Relaxed point defects in Ga4SbAs3 (P3m1)

Each is one defect in a periodic cell, named by the atoms that it adds and removes. Nearby atoms may have rearranged, and its site needn't be the most stable one. Unless it was free, the lattice is the bulk crystal's, which may come from another functional.

Sb in place of one Ga atom (As42Ga55Sb15, charge +2), loosely relaxed in r2SCAN+rVV10:
112
Lattice="0 -14.0654 0 -14.2112 3.5164 0 -6.0905 -3.5164 -13.4217" pbc="T T T"
Ga -14.215 -15.244 -13.416
Ga -10.166 -15.236 -13.407
Ga -12.181 -11.72 -13.405
Ga -8.134 -11.721 -13.404
Ga -18.278 -8.209 -13.414
Ga -14.21 -8.207 -13.408
Ga -10.158 -8.21 -13.395
Ga -6.096 -8.221 -13.405
Ga -16.248 -4.703 -13.405
Ga -12.188 -4.697 -13.397
Ga -8.128 -4.695 -13.417
Sb -10.161 -15.227 -10.763
Sb -6.261 -15.131 -10.803
Sb -12.17 -11.702 -10.759
Sb -8.129 -11.721 -10.759
Sb -16.066 -11.625 -10.797
Sb -18.267 -8.191 -10.769
Sb -14.199 -8.196 -10.763
Sb -10.143 -8.201 -10.754
Sb -6.084 -8.216 -10.761
Sb -16.234 -4.698 -10.761
Sb -12.17 -4.692 -10.758
Sb -8.119 -4.686 -10.773
Sb -18.258 -1.38 -10.803
Sb -14.192 -1.174 -10.774
Sb -18.269 -12.894 -9.778
Ga -14.142 -12.936 -9.691
Ga -10.149 -12.894 -9.722
Ga -6.076 -12.818 -9.693
Ga -12.172 -9.364 -9.721
Ga -8.117 -9.376 -9.727
Ga -16.243 -9.303 -9.694
Ga -14.194 -5.854 -9.725
Ga -10.144 -5.863 -9.724
Ga -6.15 -5.888 -9.696
Ga -18.263 -5.85 -9.719
Ga -16.157 -2.374 -9.693
Ga -12.17 -2.357 -9.725
Ga -8.175 -2.38 -9.697
As -14.192 -12.904 -7.266
As -10.153 -12.894 -7.285
As -6.096 -12.876 -7.269
As -16.238 -9.357 -7.268
As -12.178 -9.374 -7.283
As -8.128 -9.378 -7.289
As -4.063 -9.381 -7.284
As -14.207 -5.862 -7.286
As -10.154 -5.864 -7.286
As -6.109 -5.876 -7.27
As -16.228 -2.361 -7.268
As -8.143 -2.355 -7.271
As -12.183 -2.348 -7.288
As -4.062 -2.346 -7.156
Ga -16.184 -11.685 -6.48
Ga -12.17 -11.708 -6.481
Ga -8.142 -11.71 -6.483
Ga -4.067 -11.711 -6.47
Ga -14.197 -8.195 -6.479
Ga -10.156 -8.202 -6.486
Ga -6.101 -8.226 -6.484
Ga -4.068 -4.763 -6.479
Ga -16.244 -4.711 -6.483
Ga -12.185 -4.688 -6.489
Ga -8.14 -4.699 -6.473
Ga -14.206 -1.183 -6.472
Ga -10.173 -1.164 -6.483
Ga -6.16 -1.139 -6.479
As -12.176 -11.72 -4.023
As -8.117 -11.719 -4.031
As -4.061 -11.72 -4.022
As -14.208 -8.199 -4.022
As -10.146 -8.201 -4.026
As -6.086 -8.202 -4.032
As -2.031 -8.204 -4.031
As -12.178 -4.684 -4.034
As -8.118 -4.685 -4.025
As -4.059 -4.691 -4.031
As -14.21 -1.175 -4.023
As -10.149 -1.17 -4.031
As -6.089 -1.172 -4.03
As -2.028 -1.173 -4.031
Ga -6.09 -12.889 -3.232
Ga -2.028 -12.889 -3.242
Ga -12.174 -9.371 -3.245
Ga -8.112 -9.374 -3.245
Ga -4.059 -9.373 -3.236
Ga -10.149 -5.854 -3.245
Ga -6.093 -5.861 -3.234
Ga -2.025 -5.864 -3.232
Ga -14.206 -5.849 -3.244
Ga -12.174 -2.342 -3.237
Ga -8.123 -2.342 -3.233
Ga -4.06 -2.346 -3.235
Ga -14.203 1.168 -3.241
Ga -10.14 1.172 -3.244
As -2.046 -12.903 -0.78
As -12.182 -9.383 -0.764
As -8.108 -9.388 -0.783
As -4.064 -9.381 -0.777
As -14.218 -5.852 -0.782
As -10.151 -5.853 -0.783
As -6.089 -5.864 -0.775
As -2.035 -5.865 -0.772
As -12.182 -2.353 -0.777
As -4.064 -2.352 -0.776
As -8.121 -2.349 -0.773
As -14.222 1.155 -0.779
As -10.141 1.154 -0.782
As -6.093 1.161 -0.772
Ga -14.227 -8.202 -0.056
Ga -10.144 -8.203 -0.054
Ga -12.184 2.327 -0.057

As in place of one Ga atom (As43Ga55Sb14, charge +2), relaxed in r2SCAN+rVV10:
112
Lattice="0 -14.0654 0 -14.2112 3.5164 0 -6.0905 -3.5164 -13.4217" pbc="T T T"
Ga -14.211 -15.246 -13.416
Ga -10.162 -15.237 -13.408
Ga -12.185 -11.714 -13.408
Ga -8.137 -11.723 -13.403
Ga -18.278 -8.208 -13.414
Ga -14.21 -8.206 -13.409
Ga -10.156 -8.208 -13.4
Ga -6.094 -8.217 -13.406
Ga -16.249 -4.699 -13.408
Ga -12.185 -4.7 -13.397
Ga -8.13 -4.695 -13.414
Sb -10.124 -15.222 -10.763
Sb -6.153 -15.186 -10.758
Sb -12.214 -11.689 -10.761
Sb -8.132 -11.741 -10.758
Sb -18.277 -8.182 -10.768
Sb -14.226 -8.211 -10.761
Sb -10.138 -8.218 -10.758
Sb -6.071 -8.193 -10.761
Sb -16.257 -4.662 -10.766
Sb -12.173 -4.718 -10.757
Sb -8.126 -4.686 -10.771
Sb -18.244 -1.256 -10.75
Sb -14.15 -1.184 -10.773
Sb -16.175 -11.693 -10.744
As -18.272 -12.899 -9.771
Ga -14.179 -12.944 -9.693
Ga -10.181 -12.884 -9.726
Ga -6.069 -12.845 -9.691
Ga -12.179 -9.352 -9.717
Ga -8.1 -9.382 -9.733
Ga -16.272 -9.338 -9.695
Ga -14.221 -5.852 -9.729
Ga -10.141 -5.88 -9.721
Ga -6.127 -5.856 -9.7
Ga -18.262 -5.844 -9.714
Ga -12.13 -2.376 -9.722
Ga -8.131 -2.376 -9.695
Ga -16.15 -2.335 -9.693
As -14.189 -12.904 -7.268
As -10.156 -12.893 -7.287
As -6.097 -12.875 -7.266
As -16.24 -9.354 -7.27
As -12.179 -9.373 -7.28
As -8.127 -9.378 -7.292
As -4.062 -9.379 -7.28
As -14.208 -5.862 -7.288
As -10.153 -5.865 -7.283
As -6.108 -5.878 -7.273
As -16.221 -2.362 -7.268
As -8.143 -2.357 -7.27
As -12.177 -2.349 -7.284
As -4.057 -2.347 -7.279
Ga -16.193 -11.69 -6.508
Ga -12.17 -11.707 -6.479
Ga -8.146 -11.709 -6.484
Ga -4.067 -11.711 -6.468
Ga -14.199 -8.194 -6.48
Ga -10.155 -8.202 -6.486
Ga -6.102 -8.226 -6.483
Ga -4.064 -4.75 -6.507
Ga -16.242 -4.711 -6.479
Ga -12.184 -4.69 -6.488
Ga -8.138 -4.7 -6.471
Ga -14.202 -1.181 -6.472
Ga -10.171 -1.162 -6.48
Ga -6.145 -1.149 -6.509
As -6.08 -1.177 -4.051
As -12.177 -11.717 -4.023
As -8.117 -11.72 -4.029
As -4.06 -11.718 -4.02
As -14.21 -8.201 -4.024
As -10.147 -8.203 -4.028
As -6.091 -8.202 -4.03
As -2.03 -8.203 -4.026
As -12.18 -4.687 -4.031
As -8.124 -4.689 -4.022
As -4.058 -4.68 -4.05
As -14.205 -1.171 -4.024
As -10.145 -1.169 -4.028
As -2.037 -1.179 -4.048
Ga -6.087 -12.894 -3.238
Ga -2.027 -12.893 -3.244
Ga -12.175 -9.37 -3.249
Ga -8.119 -9.374 -3.238
Ga -4.062 -9.371 -3.234
Ga -14.208 -5.854 -3.236
Ga -10.153 -5.861 -3.237
Ga -6.09 -5.857 -3.244
Ga -2.025 -5.858 -3.237
Ga -12.172 -2.343 -3.238
Ga -8.115 -2.343 -3.239
Ga -4.059 -2.346 -3.236
Ga -14.205 1.175 -3.243
Ga -10.143 1.176 -3.238
As -2.041 -12.904 -0.776
As -12.183 -9.383 -0.772
As -8.115 -9.386 -0.771
As -4.068 -9.38 -0.775
As -14.219 -5.858 -0.769
As -10.151 -5.863 -0.77
As -6.087 -5.86 -0.782
As -2.034 -5.864 -0.773
As -12.182 -2.353 -0.779
As -4.062 -2.352 -0.778
As -8.12 -2.348 -0.775
As -14.22 1.161 -0.774
As -10.147 1.161 -0.772
As -6.089 1.156 -0.774
Ga -14.217 -8.21 -0.033
Ga -10.158 -8.214 -0.024
Ga -12.187 2.342 -0.028

Ga in place of one As atom (As41Ga57Sb14, charge -2), relaxed in r2SCAN+rVV10:
112
Lattice="0 -14.0654 0 -14.2112 3.5164 0 -6.0905 -3.5164 -13.4217" pbc="T T T"
Ga -16.255 -11.71 -13.419
Sb -10.145 -15.238 -10.78
Sb -6.089 -15.23 -10.776
Sb -16.236 -11.712 -10.774
Sb -12.175 -11.711 -10.778
Sb -8.115 -11.709 -10.779
Sb -18.265 -8.194 -10.781
Sb -14.197 -8.194 -10.782
Sb -10.149 -8.221 -10.788
Sb -6.098 -8.198 -10.78
Sb -16.238 -4.689 -10.779
Sb -12.195 -4.671 -10.787
Sb -8.102 -4.668 -10.794
Sb -18.269 -1.17 -10.774
Sb -14.197 -1.166 -10.779
Ga -18.268 -12.888 -9.753
Ga -14.198 -12.89 -9.761
Ga -10.143 -12.895 -9.765
Ga -6.085 -12.884 -9.764
Ga -16.226 -9.361 -9.765
Ga -10.145 -5.855 -9.798
Ga -6.104 -5.851 -9.754
Ga -18.275 -5.846 -9.758
Ga -16.23 -2.34 -9.765
Ga -12.165 -9.365 -9.746
Ga -8.131 -9.365 -9.743
Ga -14.194 -5.849 -9.747
Ga -12.17 -2.351 -9.745
Ga -8.117 -2.352 -9.75
As -14.207 -12.897 -7.317
As -10.148 -12.894 -7.315
As -6.09 -12.888 -7.321
As -16.243 -9.368 -7.321
As -12.187 -9.381 -7.3
As -8.122 -9.378 -7.298
As -4.065 -9.374 -7.309
As -14.214 -5.866 -7.301
As -10.154 -5.861 -7.335
As -6.098 -5.869 -7.312
As -16.236 -2.35 -7.32
As -12.181 -2.339 -7.3
As -8.128 -2.345 -7.31
As -4.063 -2.346 -7.307
Ga -16.234 -11.71 -6.519
Ga -12.184 -11.724 -6.508
Ga -8.124 -11.722 -6.509
Ga -4.067 -11.72 -6.509
Ga -14.218 -8.207 -6.503
Ga -10.16 -8.196 -6.515
Ga -6.098 -8.205 -6.501
Ga -16.246 -4.69 -6.506
Ga -12.181 -4.689 -6.517
Ga -8.132 -4.692 -6.512
Ga -4.068 -4.707 -6.513
Ga -14.219 -1.172 -6.504
Ga -10.155 -1.169 -6.503
Ga -6.111 -1.164 -6.514
As -8.111 -11.718 -4.051
As -10.147 -8.192 -4.051
As -12.177 -4.676 -4.053
As -4.061 -4.673 -4.08
As -6.083 -1.169 -4.082
As -2.034 -1.169 -4.085
As -12.176 -11.72 -4.048
As -4.056 -11.728 -4.05
As -14.21 -8.2 -4.046
As -6.085 -8.202 -4.044
As -2.03 -8.199 -4.047
As -8.11 -4.679 -4.048
As -14.228 -1.157 -4.045
As -10.152 -1.167 -4.046
Ga -8.116 -9.373 -3.25
Ga -12.192 -2.325 -3.252
Ga -6.087 -12.909 -3.238
Ga -2.021 -12.909 -3.238
Ga -12.174 -9.37 -3.249
Ga -4.056 -9.383 -3.243
Ga -14.204 -5.853 -3.249
Ga -10.14 -5.844 -3.248
Ga -6.067 -5.85 -3.239
Ga -2.054 -5.849 -3.237
Ga -8.104 -2.323 -3.241
Ga -4.059 -2.336 -3.167
Ga -14.224 1.197 -3.235
Ga -10.14 1.179 -3.246
As -2 -12.889 -0.779
As -12.178 -9.39 -0.785
As -8.147 -9.381 -0.79
As -4.063 -9.385 -0.781
As -14.191 -5.864 -0.789
As -6.09 -5.894 -0.78
As -2.059 -5.887 -0.78
As -10.157 -5.85 -0.785
As -12.218 -2.328 -0.793
As -8.142 -2.33 -0.78
Ga -4.061 -2.346 -0.788
As -14.195 1.196 -0.775
As -10.123 1.158 -0.785
As -6.106 1.169 -0.778
Ga -8.108 -11.717 -0.004
Ga -4.059 -11.743 -0.014
Ga -14.211 -8.198 -0.004
Ga -6.117 -8.216 -0.006
Ga -2.021 -8.21 -0.007
Ga -12.188 -4.666 -0.004
Ga -8.111 -4.68 -0.016
Ga -0.048 -4.677 -0.015
Ga -4.083 -4.613 -0.039
Ga -10.176 -1.192 -0.007
Ga -6.036 -1.217 -0.037
Ga -2.102 -1.209 -0.04
Ga -12.159 2.319 -0.001

Ga in place of one Sb atom (As42Ga57Sb13, charge -2), relaxed in r2SCAN+rVV10:
112
Lattice="0 -14.0654 0 -14.2112 3.5164 0 -6.0905 -3.5164 -13.4217" pbc="T T T"
Ga -10.13 -15.257 -13.396
Ga -14.212 -15.242 -13.418
Ga -16.263 -11.739 -13.4
Ga -12.174 -11.736 -13.417
Ga -8.1 -11.729 -13.402
Ga -18.298 -8.213 -13.403
Ga -14.222 -8.22 -13.414
Ga -10.153 -8.203 -13.417
Ga -6.095 -8.193 -13.41
Ga -16.249 -4.69 -13.416
Ga -12.185 -4.69 -13.415
Ga -8.126 -4.664 -13.397
Ga -18.272 -1.153 -13.394
Ga -6.092 -15.238 -13.186
Sb -10.093 -15.274 -10.757
Ga -6.074 -15.239 -10.784
Sb -16.258 -11.752 -10.761
Sb -12.147 -11.736 -10.776
Sb -8.043 -11.726 -10.763
Sb -18.312 -8.208 -10.766
Sb -14.207 -8.209 -10.772
Sb -10.144 -8.2 -10.775
Sb -6.077 -8.181 -10.768
Sb -16.225 -4.684 -10.775
Sb -12.167 -4.675 -10.773
Sb -8.132 -4.631 -10.761
Sb -14.208 -1.168 -10.777
Sb -18.248 -1.116 -10.757
Ga -6.07 -13.108 -9.819
Ga -14.199 -12.88 -9.769
Ga -10.094 -12.904 -9.79
Ga -18.436 -12.78 -9.817
Ga -16.259 -9.385 -9.792
Ga -12.169 -9.387 -9.766
Ga -8.106 -9.381 -9.769
Ga -18.258 -5.866 -9.769
Ga -14.193 -5.861 -9.764
Ga -10.128 -5.855 -9.766
Ga -6.085 -5.82 -9.787
Ga -16.245 -2.337 -9.765
Ga -12.157 -2.319 -9.769
Ga -7.913 -2.237 -9.807
As -14.21 -12.892 -7.316
As -10.141 -12.901 -7.328
As -6.091 -12.902 -7.343
As -16.249 -9.384 -7.33
As -12.182 -9.384 -7.315
As -8.119 -9.383 -7.315
As -4.06 -9.385 -7.316
As -14.212 -5.867 -7.314
As -10.148 -5.864 -7.314
As -6.089 -5.854 -7.325
As -16.243 -2.345 -7.312
As -12.176 -2.344 -7.315
As -8.116 -2.349 -7.337
As -4.062 -2.346 -7.341
Ga -16.265 -11.732 -6.524
Ga -12.174 -11.733 -6.518
Ga -8.106 -11.736 -6.522
Ga -4.084 -11.738 -6.523
Ga -14.226 -8.217 -6.516
Ga -10.154 -8.206 -6.519
Ga -6.092 -8.198 -6.526
Ga -16.25 -4.688 -6.518
Ga -12.183 -4.688 -6.521
Ga -8.121 -4.671 -6.521
Ga -4.066 -4.667 -6.522
Ga -14.213 -1.172 -6.522
Ga -10.132 -1.183 -6.523
Ga -6.093 -1.175 -6.522
As -12.176 -11.719 -4.055
As -8.115 -11.72 -4.054
As -4.054 -11.722 -4.058
As -14.209 -8.204 -4.056
As -10.147 -8.201 -4.057
As -6.085 -8.203 -4.059
As -2.027 -8.203 -4.057
As -12.176 -4.685 -4.058
As -8.116 -4.685 -4.054
As -4.057 -4.686 -4.054
As -14.208 -1.169 -4.057
As -10.144 -1.168 -4.055
As -6.085 -1.17 -4.052
As -2.027 -1.169 -4.059
Ga -8.115 -9.374 -3.252
Ga -6.086 -5.858 -3.253
Ga -12.173 -2.338 -3.251
Ga -6.082 -12.893 -3.248
Ga -2.027 -12.894 -3.234
Ga -12.174 -9.373 -3.235
Ga -4.054 -9.38 -3.249
Ga -14.205 -5.857 -3.237
Ga -10.143 -5.855 -3.248
Ga -2.025 -5.859 -3.249
Ga -8.111 -2.339 -3.249
Ga -4.056 -2.339 -3.247
Ga -14.208 1.179 -3.246
Ga -10.143 1.177 -3.248
As -1.996 -12.88 -0.791
As -12.209 -9.367 -0.79
As -8.122 -9.378 -0.792
As -4.046 -9.389 -0.789
As -14.21 -5.898 -0.793
As -10.162 -5.872 -0.789
As -6.089 -5.871 -0.792
As -2.028 -5.865 -0.789
As -8.123 -2.355 -0.787
As -12.185 -2.349 -0.791
As -4.056 -2.343 -0.786
As -14.211 1.182 -0.787
As -10.154 1.17 -0.789
As -6.084 1.171 -0.788

Ga in place of one Sb atom (As42Ga57Sb13, charge -1, atomic moments summing to 0.6 μB), relaxed in r2SCAN+rVV10:
112
Lattice="0 -14.0654 0 -14.2112 3.5164 0 -6.0905 -3.5164 -13.4217" pbc="T T T"
Ga -14.207 -15.237 -13.419
Ga -10.125 -15.248 -13.412
Ga -16.267 -11.735 -13.408
Ga -8.103 -11.725 -13.414
Ga -18.299 -8.216 -13.41
Ga -14.219 -8.215 -13.417
Ga -10.148 -8.2 -13.42
Ga -16.246 -4.69 -13.42
Ga -12.179 -4.684 -13.42
Ga -8.111 -4.66 -13.411
Ga -18.27 -1.152 -13.407
Ga -6.094 -15.238 -13.246
Sb -10.05 -15.263 -10.769
Ga -6.048 -15.214 -10.845
Sb -16.329 -11.763 -10.765
Sb -12.195 -11.725 -10.779
Sb -8.096 -11.71 -10.769
Sb -18.362 -8.263 -10.764
Sb -14.232 -8.222 -10.774
Sb -10.148 -8.169 -10.777
Sb -6.085 -8.196 -10.777
Sb -16.236 -4.72 -10.778
Sb -12.164 -4.673 -10.778
Sb -8.076 -4.6 -10.766
Sb -14.178 -1.173 -10.777
Sb -18.216 -1.142 -10.766
Ga -6.176 -13.115 -9.78
Ga -14.264 -12.886 -9.768
Ga -10.153 -12.901 -9.783
Ga -18.5 -12.84 -9.783
Ga -16.293 -9.401 -9.778
Ga -12.183 -9.376 -9.765
Ga -8.13 -9.369 -9.759
Ga -18.287 -5.906 -9.767
Ga -14.196 -5.875 -9.761
Ga -10.113 -5.817 -9.761
Ga -6.063 -5.845 -9.78
Ga -16.222 -2.371 -9.759
Ga -12.129 -2.325 -9.761
Ga -7.903 -2.223 -9.753
As -14.217 -12.892 -7.321
As -10.151 -12.896 -7.327
As -6.104 -12.902 -7.325
As -16.255 -9.384 -7.325
As -12.185 -9.379 -7.32
As -8.121 -9.38 -7.313
As -4.065 -9.385 -7.32
As -14.21 -5.865 -7.317
As -10.144 -5.858 -7.316
As -6.086 -5.861 -7.325
As -16.241 -2.348 -7.313
As -12.172 -2.341 -7.317
As -8.109 -2.342 -7.31
As -4.07 -2.348 -7.326
Ga -16.262 -11.73 -6.523
Ga -12.184 -11.727 -6.523
Ga -8.119 -11.73 -6.517
Ga -4.084 -11.731 -6.522
Ga -14.227 -8.213 -6.522
Ga -10.155 -8.204 -6.521
Ga -6.093 -8.201 -6.519
Ga -16.249 -4.691 -6.521
Ga -12.181 -4.685 -6.522
Ga -8.114 -4.68 -6.518
Ga -4.065 -4.673 -6.518
Ga -14.211 -1.17 -6.525
Ga -10.14 -1.171 -6.518
Ga -6.086 -1.169 -6.491
As -12.176 -11.717 -4.061
As -8.119 -11.717 -4.052
As -4.058 -11.72 -4.059
As -14.21 -8.203 -4.065
As -10.152 -8.197 -4.06
As -6.089 -8.204 -4.053
As -2.03 -8.203 -4.062
As -12.178 -4.683 -4.062
As -8.116 -4.686 -4.053
As -4.057 -4.684 -4.054
As -14.207 -1.168 -4.061
As -10.143 -1.165 -4.053
As -2.028 -1.169 -4.061
As -6.083 -1.169 -4.034
Ga -8.123 -9.372 -3.252
Ga -6.085 -5.858 -3.251
Ga -2.025 -5.858 -3.255
Ga -12.174 -2.338 -3.254
Ga -14.206 1.18 -3.254
Ga -6.084 -12.888 -3.247
Ga -2.027 -12.892 -3.248
Ga -12.178 -9.372 -3.246
Ga -4.056 -9.378 -3.248
Ga -14.208 -5.855 -3.249
Ga -10.148 -5.853 -3.248
Ga -8.113 -2.34 -3.247
Ga -4.051 -2.339 -3.242
Ga -10.145 1.18 -3.246
As -1.999 -12.88 -0.803
As -12.205 -9.368 -0.799
As -8.125 -9.375 -0.79
As -4.05 -9.381 -0.787
As -14.212 -5.891 -0.804
As -10.158 -5.867 -0.786
As -6.085 -5.864 -0.79
As -2.026 -5.862 -0.794
As -12.181 -2.35 -0.792
As -8.118 -2.35 -0.785
As -4.046 -2.338 -0.78
As -14.204 1.18 -0.794
As -10.148 1.172 -0.785
As -6.079 1.178 -0.786
Ga -6.089 -8.212 0.001
Ga -0.002 -4.679 -0.001
